Relaxed structures from a DFT study of Ti in place of Hf at the 180° domain wall on (010) in polar orthorhombic (Pca21) Hf0.5Zr0.5O2

They can include metastable forms and reference structures, such as a clean host or a free molecule. Learned potentials proposed many of the starting structures, and made any amorphous part.

The defect with the wall at one place (Hf27O112TiZr28), relaxed in r2SCAN+rVV10:
168
Lattice="5.0629 5.2509 0 -5.0629 5.2509 0 0.001 0.0001 35.2089" pbc="T T T"
O -1.264 1.374 0.214
O -3.811 6.506 0.217
O 1.251 6.506 0.218
O -1.264 6.625 0.214
Hf 0.028 2.804 1.15
Hf 0.028 8.055 1.149
Zr -2.505 5.076 1.155
Zr 2.558 5.076 1.155
O 1.903 3.273 2.106
O -0.619 4.558 2.134
O 1.903 8.524 2.106
O -0.619 9.809 2.134
O -0.608 1.932 2.878
O -3.152 5.901 2.903
O 1.911 5.9 2.903
O -0.608 7.183 2.878
Zr -2.486 7.706 3.849
Zr 2.577 7.706 3.849
Hf 0.046 0.173 3.856
Hf 0.046 5.424 3.856
O -1.214 3.862 4.818
O -3.761 4.013 4.815
O 1.302 4.013 4.815
O -1.214 9.113 4.818
O 1.304 1.388 5.234
O -1.213 6.487 5.232
O 3.85 6.487 5.232
O 1.304 6.639 5.234
Hf 0.044 2.799 6.189
Zr -2.488 5.081 6.196
Zr 2.575 5.081 6.196
Hf 0.043 8.05 6.189
O -3.156 3.277 7.147
O 1.907 3.277 7.147
O -0.612 4.557 7.172
O -0.612 9.808 7.172
O -0.624 1.934 7.915
O -3.164 5.898 7.944
O 1.899 5.898 7.944
O -0.624 7.185 7.915
Hf 0.021 0.181 8.895
Hf 0.021 5.432 8.895
Zr -2.512 7.702 8.889
Zr 2.551 7.702 8.889
O 1.244 3.883 9.832
O -1.271 4 9.835
O 3.792 4 9.835
O 1.244 9.134 9.832
O 1.273 1.375 10.276
O -1.243 6.509 10.279
O 3.82 6.509 10.279
O 1.273 6.626 10.276
Hf -0.02 2.806 11.211
Zr -2.55 5.078 11.216
Zr 2.513 5.078 11.217
Hf -0.02 8.057 11.211
O -1.894 3.276 12.17
O 0.627 4.558 12.198
O -1.895 8.527 12.171
O 0.628 9.808 12.199
O 0.613 1.932 12.937
O 0.612 7.183 12.938
O -1.907 5.904 12.963
O 3.155 5.905 12.962
Hf -0.048 0.174 13.916
Hf -0.048 5.424 13.916
Zr -2.58 7.709 13.91
Zr 2.483 7.711 13.909
O 1.209 3.857 14.885
O -1.307 4.022 14.886
O 3.757 4.022 14.887
O 1.208 9.109 14.89
O -1.308 1.4 15.289
O -3.855 6.479 15.291
O 1.208 6.482 15.289
O -1.308 6.65 15.291
Hf -0.046 2.796 16.256
Zr -2.575 5.087 16.264
Zr 2.485 5.09 16.26
Hf -0.046 8.047 16.255
O -1.878 3.298 17.24
O -1.878 8.552 17.238
O 0.641 4.54 17.258
O 0.65 9.781 17.278
O 0.639 1.913 17.956
O -1.885 5.925 17.981
O 3.179 5.93 17.978
O 0.633 7.168 17.959
Hf -0.059 0.173 18.958
Hf -0.051 5.415 18.957
Zr -2.585 7.718 18.95
Zr 2.466 7.719 18.956
O 1.195 3.843 19.929
O -1.324 4.039 19.932
O 3.744 4.039 19.932
O 1.187 9.098 19.991
O -1.319 1.413 20.317
O -3.866 6.466 20.334
O 1.2 6.463 20.32
O -1.311 6.656 20.324
Hf -0.056 2.787 21.3
Zr -2.582 5.096 21.311
Zr 2.485 5.091 21.314
Hf -0.068 8.034 21.319
O 3.149 3.268 22.244
O -1.892 3.298 22.264
O 0.658 4.513 22.309
O 0.589 9.814 22.417
O 0.607 1.872 22.996
O -1.837 5.925 22.988
O 3.268 5.898 23.015
O 0.691 7.14 22.962
Ti -0.06 0.195 23.937
Hf -0.027 5.418 23.992
Zr -2.586 7.694 23.968
Zr 2.517 7.708 23.994
O -1.274 4.029 24.943
O 3.832 4.074 24.891
O 1.248 3.83 24.954
O 1.253 9.071 24.962
O -1.284 1.397 25.336
O -3.883 6.406 25.268
O 1.226 6.458 25.338
O -1.309 6.666 25.335
Hf -0.026 2.782 26.305
Zr -2.584 5.079 26.299
Zr 2.54 5.085 26.296
Hf -0.017 8.057 26.289
O -1.85 3.291 27.279
O 0.674 4.528 27.306
O -1.854 8.549 27.257
O 0.666 9.778 27.321
O 0.686 1.894 27.981
O -1.859 5.916 28.02
O 3.216 5.921 28.024
O 0.663 7.163 27.995
Hf -0.02 0.167 29.01
Hf -0.022 5.415 28.987
Zr -2.547 7.707 28.986
Zr 2.504 7.709 28.992
O 1.234 3.847 29.968
O -1.284 4.019 29.966
O 3.779 4.018 29.963
O 1.233 9.102 29.976
O -1.286 1.392 30.375
O -3.831 6.483 30.37
O 1.229 6.477 30.369
O -1.287 6.644 30.373
Hf -0.027 2.798 31.336
Zr -2.557 5.081 31.342
Zr 2.502 5.079 31.342
Hf -0.029 8.044 31.337
O -1.888 3.277 32.297
O 0.63 4.555 32.321
O -1.889 8.527 32.296
O 0.629 9.807 32.32
O 0.64 1.931 33.06
O -1.881 5.899 33.089
O 3.179 5.898 33.088
O 0.641 7.181 33.061
Hf -0.01 0.178 34.041
Hf -0.009 5.429 34.043
Zr -2.539 7.701 34.036
Zr 2.524 7.701 34.036
O -1.234 3.883 34.98
O -3.782 3.998 34.982
O 1.281 3.998 34.983
O -1.234 9.133 34.98

The defect with the wall at one place (Hf27O112TiZr28), relaxed in r2SCAN+rVV10:
168
Lattice="5.0629 5.2509 0 -5.0629 5.2509 0 0.001 0.0001 35.2089" pbc="T T T"
O -1.212 1.374 0.226
O -3.759 6.508 0.229
O 1.304 6.508 0.229
O -1.212 6.625 0.226
Hf 0.081 2.805 1.16
Zr -2.451 5.077 1.166
Zr 2.611 5.077 1.166
Hf 0.082 8.056 1.16
O -3.107 3.275 2.12
O 1.956 3.275 2.119
O -0.565 4.557 2.147
O -0.567 9.807 2.149
O -0.551 1.931 2.887
O -3.094 5.904 2.912
O 1.969 5.903 2.912
O -0.55 7.182 2.887
Hf 0.109 0.173 3.866
Hf 0.11 5.424 3.866
Zr -2.421 7.71 3.859
Zr 2.642 7.709 3.859
O -1.148 3.857 4.835
O -3.695 4.022 4.836
O 1.369 4.021 4.835
O -1.147 9.109 4.84
O -1.146 1.228 5.24
O -1.146 6.481 5.239
O 1.369 6.65 5.241
O -3.693 6.65 5.239
Hf 0.108 2.795 6.205
Zr -2.423 5.089 6.209
Zr 2.637 5.086 6.213
Hf 0.108 8.046 6.204
O -3.123 3.3 7.188
O 1.94 3.297 7.189
O -0.579 4.539 7.207
O -0.588 9.781 7.227
O -0.576 1.912 7.905
O -3.116 5.929 7.927
O 1.947 5.924 7.931
O -0.571 7.167 7.908
Hf 0.121 0.172 8.908
Hf 0.113 5.414 8.906
Zr -2.404 7.719 8.905
Zr 2.647 7.717 8.899
O -1.133 3.842 9.878
O -3.681 4.039 9.881
O 1.386 4.038 9.881
O -1.125 9.097 9.94
O -1.134 1.215 10.283
O -1.138 6.462 10.269
O -3.681 6.663 10.266
O 1.374 6.655 10.274
Hf 0.119 2.787 11.25
Zr -2.422 5.09 11.262
Zr 2.644 5.095 11.261
Hf 0.13 8.033 11.269
O -3.087 3.267 12.193
O 1.954 3.298 12.213
O -0.596 4.513 12.258
O -0.526 9.813 12.366
O -0.545 1.872 12.945
O 1.899 5.924 12.938
O -0.628 7.139 12.911
O -3.206 5.898 12.963
Ti 0.124 0.195 13.886
Hf 0.09 5.416 13.941
Zr -2.454 7.706 13.943
Zr 2.649 7.693 13.918
O -3.77 4.074 14.839
O -1.185 3.829 14.903
O 1.337 4.028 14.892
O -1.191 9.068 14.913
O 3.946 6.405 15.217
O 1.348 1.397 15.285
O -1.164 6.456 15.287
O 1.372 6.665 15.285
Zr -2.478 5.084 16.245
Zr 2.647 5.078 16.248
Hf 0.08 8.055 16.239
Hf 0.089 2.781 16.255
O -3.146 3.297 17.206
O 1.913 3.29 17.229
O -0.612 4.527 17.255
O -0.603 9.777 17.27
O -0.623 1.893 17.93
O -0.601 7.162 17.944
O -3.153 5.92 17.974
O 1.921 5.915 17.969
Hf 0.085 5.414 18.936
Zr -2.442 7.707 18.942
Zr 2.61 7.706 18.935
Hf 0.083 0.165 18.959
O -1.171 3.846 19.917
O -3.716 4.017 19.913
O 1.346 4.019 19.916
O -1.17 9.101 19.925
O -1.169 1.232 20.319
O -1.166 6.476 20.319
O -3.714 6.642 20.325
O 1.35 6.643 20.322
Hf 0.089 2.797 21.285
Zr -2.439 5.078 21.291
Zr 2.62 5.08 21.292
Hf 0.091 8.043 21.287
O -3.111 3.275 22.245
O 1.951 3.277 22.246
O -0.567 4.554 22.27
O -0.566 9.806 22.269
O -0.578 1.93 23.01
O -3.116 5.897 23.037
O 1.944 5.898 23.038
O -0.578 7.18 23.01
Hf 0.072 0.177 23.99
Hf 0.072 5.428 23.992
Zr -2.461 7.7 23.985
Zr 2.602 7.7 23.985
O 1.297 3.882 24.93
O -1.218 3.997 24.932
O 3.845 3.997 24.932
O 1.297 9.132 24.929
O -1.19 1.255 25.375
O -1.19 6.506 25.376
O -3.737 6.624 25.372
O 1.326 6.624 25.373
Hf 0.034 2.803 26.308
Zr -2.496 5.075 26.314
Zr 2.567 5.075 26.314
Hf 0.034 8.055 26.308
O -1.841 3.272 27.264
O -4.382 4.557 27.293
O 0.681 4.557 27.293
O -1.841 8.523 27.264
O 0.67 1.931 28.037
O 0.67 7.183 28.037
O -1.849 5.9 28.062
O 3.214 5.9 28.062
Hf 0.017 0.173 29.014
Hf 0.017 5.424 29.014
Zr -2.515 7.705 29.007
Zr 2.548 7.705 29.007
O 1.277 3.861 29.976
O -1.24 4.012 29.974
O 3.823 4.012 29.974
O 1.276 9.112 29.976
O -1.242 1.388 30.393
O -3.788 6.486 30.39
O 1.275 6.486 30.39
O -1.242 6.638 30.393
Hf 0.019 2.798 31.347
Hf 0.019 8.049 31.347
Zr -2.513 5.081 31.354
Zr 2.55 5.081 31.354
O -1.844 3.276 32.305
O -4.388 4.556 32.33
O 0.674 4.556 32.33
O -1.844 8.527 32.305
O 0.686 1.934 33.074
O -1.837 5.897 33.102
O 3.226 5.897 33.102
O 0.685 7.184 33.074
Zr -2.489 7.701 34.048
Zr 2.574 7.701 34.048
Hf 0.041 0.18 34.053
Hf 0.041 5.431 34.053
O -1.182 3.882 34.991
O -3.73 4 34.994
O 1.333 4 34.993
O -1.182 9.134 34.991

The defect with the wall at one place (Hf27O112TiZr28), relaxed in r2SCAN+rVV10:
168
Lattice="5.0629 5.2509 0 -5.0629 5.2509 0 0.001 0.0001 35.2089" pbc="T T T"
O -1.271 1.373 0.221
O -3.818 6.506 0.224
O 1.245 6.506 0.224
O -1.271 6.624 0.221
Hf 0.021 2.804 1.157
Zr -2.512 5.076 1.163
Zr 2.551 5.076 1.163
Hf 0.021 8.055 1.157
O 1.896 3.272 2.114
O -0.626 4.557 2.142
O 1.896 8.523 2.114
O -0.626 9.808 2.142
O -0.615 1.932 2.886
O -3.159 5.9 2.911
O 1.904 5.9 2.911
O -0.615 7.183 2.886
Hf 0.039 0.173 3.864
Hf 0.039 5.424 3.864
Zr -2.493 7.705 3.857
Zr 2.57 7.705 3.857
O -1.221 3.861 4.826
O -3.767 4.013 4.824
O 1.296 4.013 4.823
O -1.221 9.112 4.826
O 1.297 1.388 5.242
O -1.219 6.486 5.24
O 3.844 6.486 5.24
O 1.297 6.639 5.243
Hf 0.037 2.798 6.197
Zr -2.494 5.081 6.204
Zr 2.569 5.081 6.205
Hf 0.037 8.049 6.197
O 1.901 3.276 7.155
O -0.619 4.556 7.18
O 1.899 8.528 7.156
O -0.619 9.807 7.18
O -0.63 1.934 7.923
O -0.63 7.185 7.924
O -3.17 5.898 7.953
O 1.893 5.898 7.953
Hf 0.015 0.18 8.903
Hf 0.015 5.431 8.904
Zr -2.518 7.701 8.898
Zr 2.545 7.703 8.898
O 1.238 3.881 9.839
O -1.277 4 9.844
O 3.786 4 9.845
O 1.237 9.135 9.845
O 1.267 1.373 10.286
O -1.248 6.509 10.288
O 3.814 6.509 10.286
O 1.267 6.626 10.285
Hf -0.027 2.805 11.221
Zr -2.554 5.077 11.228
Zr 2.506 5.079 11.224
Hf -0.026 8.056 11.22
O -1.899 3.276 12.182
O 0.622 4.559 12.202
O -1.898 8.53 12.181
O 0.631 9.8 12.221
O 0.609 1.93 12.945
O 0.604 7.186 12.949
O -1.914 5.906 12.969
O 3.15 5.911 12.966
Hf -0.06 0.176 13.925
Hf -0.051 5.418 13.923
Zr -2.585 7.711 13.917
Zr 2.466 7.713 13.922
O 1.198 3.849 14.887
O -1.321 4.029 14.89
O 3.747 4.029 14.89
O 1.19 9.104 14.949
O -1.316 1.405 15.286
O -3.863 6.47 15.303
O 1.204 6.466 15.289
O -1.308 6.649 15.294
Hf -0.053 2.787 16.26
Zr -2.579 5.093 16.273
Zr 2.488 5.087 16.274
Hf -0.064 8.034 16.281
O -1.892 3.295 17.223
O -1.914 8.515 17.204
O 0.657 4.512 17.269
O 0.588 9.812 17.376
O 0.688 7.14 17.926
O 0.604 1.871 17.959
O -1.839 5.921 17.952
O 3.266 5.895 17.977
Ti -0.061 0.195 18.897
Zr -2.586 7.692 18.929
Hf -0.027 5.416 18.953
Zr 2.516 7.706 18.955
O 1.248 3.828 19.914
O -1.274 4.027 19.903
O 3.833 4.072 19.851
O 1.254 9.067 19.924
O -3.883 6.404 20.227
O -1.285 1.396 20.296
O 1.226 6.455 20.299
O -1.309 6.664 20.297
Hf -0.017 8.054 21.249
Hf -0.026 2.78 21.265
Zr -2.584 5.077 21.259
Zr 2.54 5.083 21.256
O -1.847 3.291 22.242
O -1.851 8.549 22.219
O 0.677 4.524 22.268
O 0.669 9.774 22.284
O 0.688 1.89 22.938
O -1.857 5.916 22.978
O 3.218 5.921 22.982
O 0.665 7.159 22.953
Hf -0.024 5.412 23.946
Zr -2.549 7.707 23.945
Hf -0.022 0.164 23.969
Zr 2.501 7.708 23.952
O 1.231 3.84 24.934
O -1.286 4.024 24.934
O 3.776 4.022 24.93
O 1.23 9.096 24.942
O -1.288 1.399 25.331
O -3.833 6.475 25.326
O 1.227 6.468 25.325
O -1.289 6.65 25.329
Hf -0.025 2.792 26.299
Zr -2.556 5.084 26.307
Zr 2.502 5.082 26.306
Hf -0.027 8.039 26.302
O -1.86 3.293 27.282
O 0.66 4.535 27.307
O -1.861 8.542 27.28
O 0.659 9.786 27.307
O 0.659 1.909 28.002
O -1.86 5.918 28.029
O 3.2 5.917 28.027
O 0.659 7.159 28.002
Hf -0.028 0.166 29.003
Hf -0.027 5.417 29.005
Zr -2.56 7.709 28.997
Zr 2.503 7.709 28.997
O 1.226 3.852 29.975
O -1.29 4.02 29.973
O 3.772 4.02 29.973
O 1.226 9.103 29.975
O -1.293 1.392 30.379
O -3.84 6.48 30.378
O 1.223 6.48 30.378
O -1.293 6.643 30.38
Hf -0.034 2.796 31.343
Zr -2.566 5.081 31.349
Zr 2.497 5.081 31.349
Hf -0.034 8.047 31.343
O -1.896 3.275 32.302
O 0.623 4.554 32.327
O -1.896 8.527 32.302
O 0.623 9.805 32.327
O 0.633 1.93 33.067
O -1.889 5.898 33.095
O 3.174 5.898 33.095
O 0.633 7.181 33.067
Hf -0.016 0.178 34.049
Hf -0.016 5.429 34.049
Zr -2.546 7.701 34.042
Zr 2.517 7.701 34.043
O -1.241 3.882 34.987
O -3.789 3.997 34.99
O 1.274 3.997 34.99
O -1.241 9.133 34.987

The defect with the wall at one place (Hf27O112TiZr28), relaxed in r2SCAN+rVV10:
168
Lattice="5.0629 5.2509 0 -5.0629 5.2509 0 0.001 0.0001 35.2089" pbc="T T T"
O -1.271 1.373 0.221
O -3.818 6.506 0.224
O 1.245 6.506 0.224
O -1.271 6.624 0.221
Hf 0.021 2.803 1.157
Zr -2.512 5.076 1.163
Zr 2.551 5.076 1.163
Hf 0.021 8.054 1.157
O 1.894 3.273 2.116
O -0.628 4.555 2.144
O 1.894 8.524 2.116
O -0.628 9.806 2.144
O -0.616 1.93 2.884
O -3.159 5.901 2.909
O 1.903 5.901 2.909
O -0.616 7.181 2.884
Hf 0.042 0.172 3.863
Hf 0.042 5.423 3.863
Zr -2.49 7.707 3.856
Zr 2.573 7.707 3.857
O -1.218 3.856 4.833
O -3.764 4.018 4.831
O 1.299 4.018 4.831
O -1.218 9.107 4.833
O 1.3 1.395 5.239
O -1.217 6.479 5.237
O 3.846 6.479 5.237
O 1.3 6.646 5.239
Hf 0.036 2.794 6.202
Zr -2.495 5.085 6.208
Zr 2.568 5.085 6.209
Hf 0.036 8.045 6.202
O 1.874 3.292 7.18
O -0.647 4.538 7.207
O 1.872 8.544 7.181
O -0.647 9.789 7.206
O -0.646 1.914 7.907
O -3.189 5.917 7.934
O 1.873 5.917 7.934
O -0.647 7.165 7.907
Hf 0.035 0.169 8.907
Hf 0.034 5.421 8.907
Zr -2.497 7.71 8.9
Zr 2.566 7.71 8.9
O -1.224 3.855 9.878
O -3.767 4.022 9.879
O 1.294 4.021 9.873
O -1.222 9.106 9.875
O 1.297 1.393 10.284
O -1.22 6.483 10.28
O 3.844 6.483 10.28
O 1.297 6.648 10.283
Hf 0.036 2.798 11.245
Hf 0.035 8.05 11.245
Zr -2.494 5.085 11.254
Zr 2.567 5.084 11.251
O 1.898 3.277 12.202
O -0.621 4.558 12.224
O 1.886 8.539 12.22
O -0.624 9.81 12.226
O -0.64 1.936 12.968
O -3.177 5.9 13.003
O 1.888 5.904 12.992
O -0.637 7.186 12.968
Hf 0.008 0.183 13.947
Hf 0.016 5.431 13.947
Zr -2.521 7.706 13.947
Zr 2.536 7.707 13.954
O 1.231 3.879 14.878
O -1.285 4.007 14.884
O 3.781 4.008 14.886
O 1.222 9.141 14.939
O 1.263 1.369 15.338
O -1.246 6.509 15.331
O 3.81 6.511 15.323
O 1.262 6.622 15.325
Hf -0.032 2.8 16.263
Zr -2.555 5.089 16.273
Zr 2.515 5.077 16.276
Hf -0.037 8.049 16.284
O -1.912 3.274 17.201
O -1.929 8.493 17.184
O 0.641 4.532 17.252
O 0.571 9.83 17.36
O 0.569 1.885 17.986
O -1.871 5.902 17.983
O 3.233 5.879 18.004
O 0.652 7.159 17.958
Ti -0.064 0.203 18.903
Zr -2.583 7.688 18.935
Hf -0.028 5.42 18.959
Zr 2.515 7.703 18.957
O 3.832 4.062 19.849
O 1.249 3.835 19.908
O -1.273 4.018 19.899
O 1.253 9.078 19.917
O -3.88 6.412 20.237
O -1.281 1.388 20.301
O 1.23 6.461 20.307
O -1.305 6.658 20.306
Hf -0.015 8.056 21.249
Hf -0.024 2.78 21.264
Zr -2.581 5.075 21.259
Zr 2.542 5.081 21.256
O -1.851 3.287 22.238
O -1.853 8.546 22.218
O 0.674 4.526 22.265
O 0.667 9.776 22.282
O 0.682 1.893 22.942
O -1.862 5.912 22.981
O 3.213 5.918 22.984
O 0.66 7.161 22.956
Hf -0.025 5.413 23.946
Zr -2.55 7.706 23.946
Hf -0.023 0.164 23.97
Zr 2.501 7.707 23.952
O 1.231 3.841 24.933
O -1.286 4.022 24.932
O 3.776 4.02 24.93
O 1.23 9.096 24.942
O -1.288 1.397 25.331
O -3.833 6.475 25.327
O 1.227 6.468 25.326
O -1.289 6.649 25.329
Hf -0.025 2.792 26.299
Zr -2.556 5.083 26.307
Zr 2.502 5.081 26.306
Hf -0.027 8.038 26.301
O -1.86 3.292 27.281
O 0.659 4.535 27.306
O -1.861 8.542 27.28
O 0.658 9.786 27.306
O 0.658 1.909 28.002
O -1.861 5.917 28.029
O 3.199 5.916 28.027
O 0.659 7.159 28.002
Hf -0.028 0.166 29.003
Hf -0.028 5.417 29.005
Zr -2.56 7.708 28.997
Zr 2.503 7.708 28.997
O 1.226 3.851 29.975
O -1.291 4.019 29.973
O 3.772 4.019 29.972
O 1.226 9.102 29.975
O -1.293 1.392 30.379
O -3.84 6.479 30.377
O 1.223 6.479 30.378
O -1.293 6.642 30.379
Hf -0.034 2.795 31.342
Zr -2.566 5.08 31.349
Zr 2.497 5.08 31.349
Hf -0.034 8.047 31.342
O -1.896 3.275 32.302
O 0.623 4.554 32.327
O -1.896 8.526 32.302
O 0.623 9.805 32.327
O 0.634 1.93 33.066
O -1.889 5.898 33.095
O 3.174 5.898 33.095
O 0.634 7.181 33.067
Hf -0.016 0.177 34.048
Hf -0.016 5.428 34.048
Zr -2.546 7.701 34.042
Zr 2.517 7.701 34.042
O -1.241 3.882 34.987
O -3.788 3.997 34.99
O 1.275 3.997 34.99
O -1.241 9.133 34.987

The defect with the wall at one place (Hf27O112TiZr28), relaxed in r2SCAN+rVV10:
168
Lattice="5.0629 5.2509 0 -5.0629 5.2509 0 0.001 0.0001 35.2089" pbc="T T T"
O -1.218 1.372 0.216
O -3.765 6.506 0.219
O 1.298 6.506 0.219
O -1.217 6.623 0.216
Hf 0.075 2.803 1.152
Zr -2.458 5.075 1.158
Zr 2.605 5.075 1.158
Hf 0.075 8.054 1.153
O -3.114 3.273 2.112
O 1.949 3.273 2.112
O -0.573 4.555 2.14
O -0.573 9.806 2.14
O -0.557 1.929 2.879
O -3.101 5.901 2.904
O 1.962 5.901 2.904
O -0.557 7.18 2.879
Hf 0.102 0.171 3.859
Hf 0.102 5.422 3.859
Zr -2.429 7.707 3.852
Zr 2.634 7.706 3.852
O -1.155 3.855 4.829
O -3.701 4.018 4.827
O 1.361 4.018 4.827
O -1.155 9.106 4.829
O -1.154 1.227 5.232
O -1.154 6.478 5.232
O -3.701 6.646 5.234
O 1.362 6.646 5.234
Hf 0.1 2.793 6.197
Zr -2.431 5.084 6.205
Zr 2.632 5.084 6.205
Hf 0.1 8.044 6.198
O -3.128 3.294 7.179
O 1.935 3.293 7.178
O -0.584 4.536 7.205
O -0.586 9.786 7.206
O -0.581 1.911 7.9
O -3.123 5.919 7.926
O 1.94 5.918 7.927
O -0.58 7.162 7.9
Hf 0.106 0.168 8.902
Hf 0.106 5.417 8.902
Zr -2.424 7.713 8.895
Zr 2.639 7.711 8.895
O -1.147 3.848 9.878
O -3.695 4.027 9.879
O 1.369 4.027 9.878
O -1.147 9.1 9.882
O -1.145 1.222 10.274
O -1.145 6.475 10.272
O -3.692 6.653 10.272
O 1.37 6.653 10.274
Hf 0.109 2.793 11.246
Hf 0.108 8.044 11.245
Zr -2.423 5.088 11.251
Zr 2.638 5.086 11.255
O -3.123 3.297 12.227
O 1.941 3.294 12.229
O -0.579 4.538 12.247
O -0.586 9.781 12.264
O -0.581 1.91 12.946
O -0.576 7.165 12.949
O -3.121 5.927 12.968
O 1.943 5.921 12.973
Hf 0.114 0.171 13.949
Hf 0.105 5.414 13.948
Zr -2.412 7.715 13.947
Zr 2.641 7.715 13.941
O -1.138 3.845 14.912
O -3.687 4.032 14.915
O 1.377 4.028 14.916
O -1.133 9.104 14.967
O -1.14 1.223 15.33
O -1.144 6.47 15.316
O 1.368 6.645 15.319
O -3.688 6.652 15.312
Hf 0.116 2.789 16.286
Zr -2.425 5.085 16.304
Zr 2.64 5.092 16.299
Hf 0.129 8.042 16.301
O -3.057 3.247 17.208
O 1.984 3.277 17.225
O -0.556 4.529 17.27
O -0.493 9.835 17.356
O -0.525 1.873 18.016
O -3.177 5.877 18.029
O 1.93 5.906 18.01
O -0.603 7.158 17.971
Ti 0.05 0.202 18.932
Hf 0.076 5.431 18.981
Zr -2.482 7.68 18.971
Zr 2.615 7.703 18.974
O 1.275 9.156 19.85
O 1.3 3.874 19.89
O -1.219 3.997 19.892
O 3.865 4.033 19.864
O -1.17 1.228 20.296
O 1.296 1.35 20.323
O -1.197 6.512 20.337
O 1.332 6.636 20.338
Hf 0.034 8.083 21.242
Hf 0.03 2.791 21.264
Zr -2.527 5.077 21.251
Zr 2.585 5.072 21.255
O -1.86 3.254 22.194
O 0.678 4.549 22.238
O -1.846 8.52 22.198
O -4.383 4.551 22.254
O 0.666 1.928 22.987
O -1.867 5.892 23.004
O 3.218 5.9 23
O 0.655 7.183 22.978
Hf 0.005 5.421 23.948
Zr -2.521 7.702 23.95
Zr 2.531 7.703 23.948
Hf 0.009 0.171 23.97
O 1.267 3.853 24.925
O -1.251 4.012 24.919
O 3.812 4.013 24.923
O 1.266 9.105 24.932
O -1.253 1.391 25.334
O -3.795 6.479 25.336
O 1.264 6.475 25.326
O -1.251 6.642 25.332
Hf 0.013 2.792 26.293
Zr -2.517 5.08 26.302
Zr 2.54 5.081 26.302
Hf 0.012 8.041 26.297
O -1.825 3.29 27.273
O -4.368 4.535 27.3
O 0.693 4.536 27.299
O -1.826 8.54 27.273
O 0.693 1.912 28.001
O -1.825 5.914 28.027
O 3.236 5.913 28.026
O 0.696 7.161 27.999
Hf 0.013 0.167 29
Hf 0.014 5.417 29.001
Zr -2.519 7.707 28.993
Zr 2.545 7.707 28.993
O 1.269 3.852 29.97
O -1.247 4.018 29.968
O 3.816 4.018 29.968
O 1.27 9.103 29.97
O -1.249 1.391 30.375
O -3.796 6.479 30.373
O 1.267 6.479 30.373
O -1.249 6.642 30.375
Hf 0.011 2.795 31.339
Zr -2.521 5.08 31.345
Zr 2.543 5.08 31.345
Hf 0.011 8.046 31.338
O -1.848 3.276 32.298
O 0.671 4.553 32.322
O -1.848 8.527 32.298
O 0.671 9.804 32.322
O 0.683 1.929 33.062
O -1.839 5.897 33.09
O 3.224 5.897 33.09
O 0.683 7.18 33.062
Hf 0.035 0.177 34.045
Hf 0.035 5.428 34.045
Zr -2.494 7.7 34.038
Zr 2.568 7.7 34.039
O -1.188 3.881 34.983
O -3.735 3.997 34.985
O 1.328 3.997 34.985
O -1.188 9.132 34.983
